Relaxed structures: GaVO4

Superlattices of GaVO4 and GaPO4 were built with (001) interfaces. Each has n planes of V and then n of P, and n was varied. Each stands free: its atoms and lattice relaxed, so the two kinds of layer share one in-plane lattice. The two pure crystals are given unstrained, in the same structure.

GaVO4 (I-4), relaxed in HSE06 (VASP):
{"group": "I-4", "cell": {"a": 5.564, "c": 8.058}, "sites": [["Ga", "2a", 0, 0, 0], ["O", "8g", 0.0653, 0.2599, 0.8704], ["V", "2d", 0, 0.5, 0.75]]}

GaVO4 (I-4), relaxed in r2SCAN (VASP):
{"group": "I-4", "cell": {"a": 5.391, "c": 8.059}, "sites": [["Ga", "2a", 0, 0, 0], ["O", "8g", 0.1002, 0.2598, 0.8707], ["V", "2d", 0, 0.5, 0.75]]}

Ga2VPO8 (P-4), 1 + 1 superlattice, relaxed in PBEsol (VASP):
{"group": "P-4", "cell": {"a": 5.109, "c": 7.765}, "sites": [["Ga", "2g", 0, 0.5, 0.267], ["O", "4h", 0.1239, 0.2411, 0.128], ["O", "4h", 0.2788, 0.623, 0.3913], ["P", "1d", 0.5, 0.5, 0.5], ["V", "1a", 0, 0, 0]]}

Ga2VPO8 (P-4), 1 + 1 superlattice, relaxed in r2SCAN (VASP):
{"group": "P-4", "cell": {"a": 5.061, "c": 7.767}, "sites": [["Ga", "2g", 0, 0.5, 0.2668], ["O", "4h", 0.1315, 0.2404, 0.128], ["O", "4h", 0.2802, 0.626, 0.3917], ["P", "1d", 0.5, 0.5, 0.5], ["V", "1a", 0, 0, 0]]}

Ga2VPO8 (P-4), 2 + 2 superlattice, relaxed in HSE06 (VASP):
{"group": "P-4", "cell": {"a": 5.185, "c": 15.54}, "sites": [["Ga", "1c", 0.5, 0.5, 0], ["Ga", "1d", 0.5, 0.5, 0.5], ["Ga", "2e", 0, 0, 0.2667], ["O", "4h", 0.1059, 0.7214, 0.6708], ["O", "4h", 0.1098, 0.7404, 0.1971], ["O", "4h", 0.2207, 0.3947, 0.5617], ["O", "4h", 0.2417, 0.3886, 0.0702], ["P", "2g", 0, 0.5, 0.6165], ["V", "2g", 0, 0.5, 0.1333]]}

Ga2VPO8 (P-4), 2 + 2 superlattice, relaxed in PBEsol (VASP):
{"group": "P-4", "cell": {"a": 5.106, "c": 15.516}, "sites": [["Ga", "1c", 0.5, 0.5, 0], ["Ga", "1d", 0.5, 0.5, 0.5], ["Ga", "2e", 0, 0, 0.267], ["O", "4h", 0.1229, 0.7211, 0.6708], ["O", "4h", 0.1247, 0.7408, 0.1976], ["O", "4h", 0.2204, 0.3778, 0.5615], ["O", "4h", 0.2424, 0.3738, 0.0701], ["P", "2g", 0, 0.5, 0.6163], ["V", "2g", 0, 0.5, 0.1335]]}

Ga2VPO8 (P-4), 2 + 2 superlattice, relaxed in r2SCAN (VASP):
{"group": "P-4", "cell": {"a": 5.064, "c": 15.511}, "sites": [["Ga", "1c", 0.5, 0.5, 0], ["Ga", "1d", 0.5, 0.5, 0.5], ["Ga", "2e", 0, 0, 0.2666], ["O", "4h", 0.1253, 0.7198, 0.6708], ["O", "4h", 0.1317, 0.7401, 0.1973], ["O", "4h", 0.219, 0.3756, 0.5618], ["O", "4h", 0.2417, 0.3665, 0.0699], ["P", "2g", 0, 0.5, 0.6165], ["V", "2g", 0, 0.5, 0.1332]]}

GaPO4 (I-4), relaxed in HSE06 (VASP):
{"group": "I-4", "cell": {"a": 4.987, "c": 7.451}, "sites": [["Ga", "2a", 0, 0, 0], ["O", "8g", 0.1221, 0.2782, 0.8649], ["P", "2d", 0, 0.5, 0.75]]}
